Relaxed surfaces of Sc2Zr3Ge4 (P21/c)

Miller indices refer to the conventional cell with roughly a = 7.3 Å, b = 7.3 Å, c = 7.1 Å, beta = 109.9°. A slab's termination, or an adsorbate's site, needn't be the most stable one. Unless it was free, the lattice is the bulk crystal's, which may come from another functional.

A (100) slab (16 Ge, 8 Sc and 12 Zr atoms), relaxed in r2SCAN:
36
Lattice="7.0363 0 0 0 7.3248 0 0 0 27.6427" pbc="T T F"
Ge 1.176 3.704 7.59
Ge 4.694 7.283 7.59
Sc 2.38 1.26 8.397
Sc 5.898 2.402 8.397
Zr 3.391 5.03 8.55
Zr 6.909 5.957 8.55
Ge 0.238 0.926 10.262
Ge 3.756 2.736 10.262
Zr 1.122 3.676 10.428
Zr 4.64 7.311 10.428
Ge 5.546 4.644 10.467
Ge 2.028 6.343 10.467
Zr 2.327 1.266 12.106
Zr 5.846 2.396 12.106
Sc 3.437 4.976 12.484
Sc 6.955 6.011 12.484
Ge 4.739 0.212 13.255
Ge 1.221 3.451 13.255
Ge 5.419 3.874 14.387
Ge 1.901 7.113 14.387
Sc 6.721 1.314 15.159
Sc 3.203 2.348 15.159
Zr 0.794 4.929 15.537
Zr 4.312 6.058 15.537
Zr 2 0.013 17.215
Ge 4.612 0.982 17.176
Ge 1.094 2.68 17.176
Zr 5.518 3.649 17.215
Ge 2.884 4.589 17.38
Ge 6.402 6.399 17.38
Zr 6.767 1.368 19.093
Zr 3.249 2.294 19.093
Sc 0.742 4.923 19.246
Sc 4.26 6.065 19.246
Ge 1.946 0.042 20.053
Ge 5.464 3.62 20.053

A (001) slab (32 Ge, 16 Sc and 24 Zr atoms), relaxed in r2SCAN:
72
Lattice="7.3248 0 0 0 14.627 0 0 0 28.2405" pbc="T T F"
Zr 0.164 14.444 7.627
Ge 2.977 7.91 8.139
Ge 2.726 0.437 8.191
Sc 4.991 2.498 8.24
Sc 4.995 9.943 8.257
Ge 6.964 11.917 8.479
Ge 6.871 4.497 8.579
Zr 4.922 6.25 9.107
Zr 1.352 9.867 9.089
Zr 4.842 13.56 9.107
Zr 1.267 2.575 9.182
Ge 6.436 0.958 9.878
Ge 3.433 4.027 9.895
Ge 6.441 8.345 9.864
Sc 1.309 6.218 10.02
Ge 3.446 11.317 9.954
Sc 1.326 13.447 10.327
Zr 3.665 1.271 10.782
Zr 3.676 8.575 10.796
Sc 6.026 3.67 11.276
Sc 6.038 10.989 11.26
Ge 1.004 8.718 11.647
Ge 0.991 1.408 11.725
Ge 3.859 5.86 11.753
Ge 3.869 13.167 11.791
Zr 6.037 7.295 12.439
Zr 2.326 3.662 12.46
Zr 2.348 10.959 12.471
Zr 6.017 14.62 12.496
Ge 0.193 12.42 13.118
Ge 4.625 2.228 13.218
Ge 0.179 5.111 13.168
Ge 4.645 9.522 13.22
Sc 2.374 7.258 13.66
Sc 2.395 14.589 13.691
Zr 7.318 2.391 14.144
Zr 0.006 9.69 14.096
Sc 4.929 12.119 14.55
Sc 4.951 4.823 14.58
Ge 2.68 2.559 15.02
Ge 2.7 9.853 15.023
Ge 7.146 6.97 15.073
Ge 7.132 14.288 15.123
Zr 1.308 12.088 15.744
Zr 4.977 1.122 15.77
Zr 1.288 4.785 15.801
Zr 4.999 8.419 15.781
Ge 3.456 13.541 16.45
Ge 3.466 6.221 16.488
Ge 6.334 10.673 16.515
Ge 6.32 3.363 16.594
Sc 1.287 1.092 16.981
Sc 1.299 8.411 16.964
Zr 3.648 3.506 17.445
Zr 3.66 10.81 17.459
Sc 5.998 13.26 17.914
Sc 6.016 5.863 18.221
Ge 3.879 0.763 18.286
Ge 3.892 8.054 18.346
Ge 0.884 3.735 18.376
Ge 0.889 11.123 18.362
Zr 2.403 5.831 19.134
Zr 6.058 9.505 19.059
Zr 2.483 13.148 19.133
Zr 5.973 2.214 19.151
Ge 0.454 7.584 19.662
Ge 0.36 0.164 19.762
Sc 2.33 2.137 19.984
Sc 2.334 9.583 20.001
Ge 4.599 11.644 20.049
Ge 4.348 4.171 20.101
Zr 7.16 12.264 20.613

A (30-2) slab (40 Ge, 20 Sc and 30 Zr atoms), relaxed in r2SCAN:
90
Lattice="7.3248 0 0 0 21.2212 0 0 0 25.2235" pbc="T T F"
Ge 4.769 8.693 7.54
Ge 6.218 19.304 7.54
Zr 4.948 5.815 7.594
Zr 6.039 16.425 7.594
Zr 7.286 7.924 7.95
Zr 3.701 18.535 7.95
Ge 0.418 1.837 8.146
Ge 3.789 3.404 8.139
Ge 3.244 12.447 8.146
Ge 7.198 14.015 8.139
Sc 1.261 4.712 8.195
Sc 2.401 15.323 8.195
Sc 5.213 0.502 8.357
Ge 2.669 7.155 8.392
Sc 5.774 11.113 8.357
Ge 0.993 17.766 8.392
Zr 2.467 9.902 8.53
Zr 1.195 20.513 8.53
Zr 6.019 3.26 9.759
Ge 6.387 6.068 9.808
Zr 4.968 13.87 9.759
Ge 4.6 16.679 9.808
Ge 0.231 9.876 10.015
Ge 3.432 20.487 10.015
Sc 2.422 2.13 10.248
Sc 1.241 12.74 10.248
Zr 3.662 5.293 10.328
Zr 0.001 15.904 10.328
Ge 7.153 0.679 10.466
Sc 4.979 8.409 10.453
Ge 3.834 11.289 10.466
Sc 6.008 19.02 10.453
Zr 1.308 7.348 10.826
Zr 2.354 17.958 10.826
Ge 0.976 4.526 10.915
Ge 2.686 15.137 10.915
Zr 4.911 0.527 12.016
Zr 6.076 11.138 12.016
Ge 4.639 3.365 12.116
Ge 6.348 13.975 12.116
Ge 3.456 7.197 12.463
Sc 2.374 10.032 12.491
Ge 0.206 17.807 12.463
Sc 1.289 20.642 12.491
Zr 0 2.576 12.612
Zr 3.662 13.187 12.612
Sc 6.036 5.732 12.732
Sc 4.951 16.342 12.732
Ge 7.118 8.567 12.761
Ge 3.869 19.177 12.761
Ge 2.685 1.788 13.108
Ge 0.977 12.399 13.108
Zr 2.414 4.625 13.207
Zr 1.249 15.236 13.207
Ge 6.348 0.627 14.309
Ge 4.639 11.237 14.309
Zr 4.97 8.416 14.397
Zr 6.017 19.027 14.397
Ge 0.172 4.474 14.758
Sc 1.317 7.354 14.771
Ge 3.49 15.085 14.758
Sc 2.346 17.965 14.771
Zr -0.001 10.47 14.896
Zr 3.663 21.081 14.896
Sc 4.903 3.023 14.976
Sc 6.084 13.634 14.976
Ge 3.893 5.887 15.209
Ge 7.094 16.498 15.209
Ge 2.724 9.695 15.416
Ge 0.938 20.306 15.416
Zr 1.305 1.893 15.465
Zr 2.357 12.504 15.465
Zr 6.129 5.861 16.693
Zr 4.858 16.472 16.693
Ge 6.332 8.608 16.832
Ge 4.656 19.219 16.832
Sc 2.112 4.651 16.866
Sc 1.551 15.261 16.866
Sc 6.064 0.44 17.029
Sc 4.924 11.051 17.029
Ge 3.536 1.749 17.085
Ge 6.907 3.316 17.077
Ge 0.126 12.36 17.085
Ge 4.081 13.927 17.077
Zr 3.623 7.839 17.274
Zr 0.039 18.45 17.274
Zr 1.286 9.949 17.63
Zr 2.376 20.559 17.63
Ge 1.107 7.07 17.683
Ge 2.556 17.681 17.683

A (11-3) slab (40 Ge, 20 Sc and 30 Zr atoms), relaxed in r2SCAN:
90
Lattice="10.3508 0 0 -3.4672 15.3413 0 0 0 25.0317" pbc="T T F"
Ge 1.855 1.876 7.492
Ge 3.404 6.557 7.641
Zr 5.808 7.712 7.788
Zr 0.964 7.715 7.886
Ge 7.019 2.46 8.049
Zr 5.275 4.616 7.983
Sc 8.583 4.825 7.975
Sc -1.966 10.425 8.002
Ge 1.396 10.364 7.968
Zr 3.503 12.328 7.99
Ge 5.701 14.279 8.001
Ge 1.295 14.33 8.083
Zr 9.636 1.626 8.332
Ge 5.585 10.307 8.252
Zr 4.374 1.641 8.435
Ge -1.757 7.773 8.423
Sc -1.672 14.379 8.568
Sc 1.779 4.556 8.701
Ge 6.928 6.086 9.74
Zr 0.847 12.294 9.8
Sc 3.506 15.233 9.766
Sc 3.397 9.52 9.888
Zr 5.986 12.315 9.969
Ge -0.349 3.629 10.178
Ge 3.88 3.645 10.225
Zr 0.004 9.322 10.235
Zr 1.757 1.668 10.298
Ge -1.719 11.733 10.28
Ge 6.593 15.041 10.33
Ge 1.746 7.026 10.43
Zr 4.382 6.391 10.511
Ge 0.381 14.994 10.458
Sc 6.943 3.472 10.719
Zr -0.819 6.301 10.679
Sc 6.959 9.134 10.665
Ge 3.43 12.563 10.759
Ge 1.776 10.771 11.958
Zr 9.468 1.663 12.143
Sc 1.744 4.521 12.079
Zr 4.298 1.684 12.188
Sc -1.765 14.196 12.154
Ge 4.878 8.349 12.345
Ge 6.91 0.935 12.397
Zr 6.933 6.335 12.516
Ge -1.384 8.282 12.477
Zr 5.199 14.006 12.516
Ge 4.899 4.389 12.555
Ge 6.956 11.736 12.634
Ge 8.987 4.322 12.687
Zr -0.783 10.987 12.843
Zr 4.398 11.008 12.889
Sc 1.813 13.817 12.878
Sc 1.771 8.15 12.952
Ge 1.739 1.9 13.074
Ge 0.085 0.108 14.273
Sc 6.923 9.199 14.313
Sc 6.907 3.537 14.366
Zr 4.335 6.37 14.353
Zr -0.866 6.28 14.521
Ge 1.769 5.645 14.602
Ge -0.333 13.018 14.573
Zr 1.758 11.003 14.734
Ge 3.806 12.972 14.702
Ge 5.234 0.938 14.752
Zr 3.512 3.349 14.796
Ge -0.365 9.026 14.806
Ge 3.864 9.042 14.854
Zr 7.88 0.356 15.063
Sc 0.119 3.151 15.144
Zr 2.668 0.377 15.231
Ge 6.938 6.585 15.291
Sc 6.892 12.779 15.265
Sc 1.736 8.115 16.331
Sc 1.72 13.633 16.464
Ge 5.272 4.898 16.609
Zr -0.859 11.03 16.597
Zr 4.23 11.045 16.7
Ge 8.281 2.363 16.78
Ge -1.247 13.683 16.948
Zr 0.012 0.343 17.042
Sc 5.482 2.246 17.029
Zr -1.76 8.055 17.048
Ge 6.847 10.211 16.983
Ge 4.698 13.734 17.03
Ge 2.12 2.307 17.063
Zr 2.551 4.956 17.146
Sc 5.283 7.846 17.057
Zr 8.058 4.959 17.244
Ge 0.111 6.114 17.391
Ge 1.66 10.795 17.54
